Computed properties of MgZn2In2Se6 (P1)

This crystal was derived from Zn3In2Se6 (R3; itself a constructed crystal) by replacing 33.3% of the Zn by Mg in an ordered pattern.

Method
We optimised the atoms and lattice with plane-wave PBEsol in our DFT code. We then ran G0W0@HSE06 (VASP) on the result.

Computing times, on virtual CPUs of a shared AMD EPYC server
Method | k-points | One run
PBEsol (our DFT code) | 5×5×5 | 3.4 min on 1 CPU
r2SCAN (our DFT code) | 5×5×5 | 92 s on 2 CPUs
HSE06 (our DFT code) | 3×3×3 | 1.9 min on 2 CPUs
G0W0@HSE06 (VASP) | 2×2×2 | not given
evGW0@r2SCAN (VASP) | 2×2×2 | not given
One run is the wall time to compute the 11-atom cell from scratch, at fixed geometry with those k-points, plus any analysis of its bands, orbitals and charges, which differs between methods.

The G0W0@HSE06 gap is rough, as its basis and k-mesh aren't fully converged.

Structure
data_MgZn2In2Se6
_symmetry_space_group_name_H-M 'P1'
_symmetry_Int_Tables_number 1
_cell_length_a 7.025
_cell_length_b 7.026
_cell_length_c 7.735
_cell_angle_alpha 63.35
_cell_angle_beta 63.65
_cell_angle_gamma 60.01
loop_
_atom_site_label
_atom_site_fract_x
_atom_site_fract_y
_atom_site_fract_z
Mg1 0.3147 0.0031 0.992
Zn1 0.6843 0.3114 0.0057
Zn2 0.9941 0.6908 0.9991
Se1 0.7139 0.6915 0.8856
Se2 0.37 0.3861 0.8835
Se3 0.03 0.0542 0.846
Se4 0.9174 0.5065 0.3658
Se5 0.2094 0.9102 0.3788
Se6 0.5108 0.2072 0.3741
In1 0.8436 0.832 0.4884
In2 0.509 0.5043 0.4892

Properties
Property | PBEsol | G0W0@HSE06
Band gap (eV) | 0.89 | 2.36
Formation energy (eV/atom) | −0.679 | n/a
Volume per atom (Å³) | 25.77 | n/a
Bulk modulus (GPa) | 38 | n/a

In PBEsol the gap is direct; the valence edge is mainly Se p; the conduction edge is mainly In s and Se p. The self-consistent evGW0@r2SCAN in the program VASP gives a band gap of 2.26 eV. r2SCAN in our DFT code disagrees on the formation energy, giving −0.879 eV/atom. The hybrid DD-RSH-CAM in our DFT code has no result, as it needs a permittivity, and no sound one was reached.

Stability
At 0 K, PBEsol finds no imaginary vibration at the zone centre.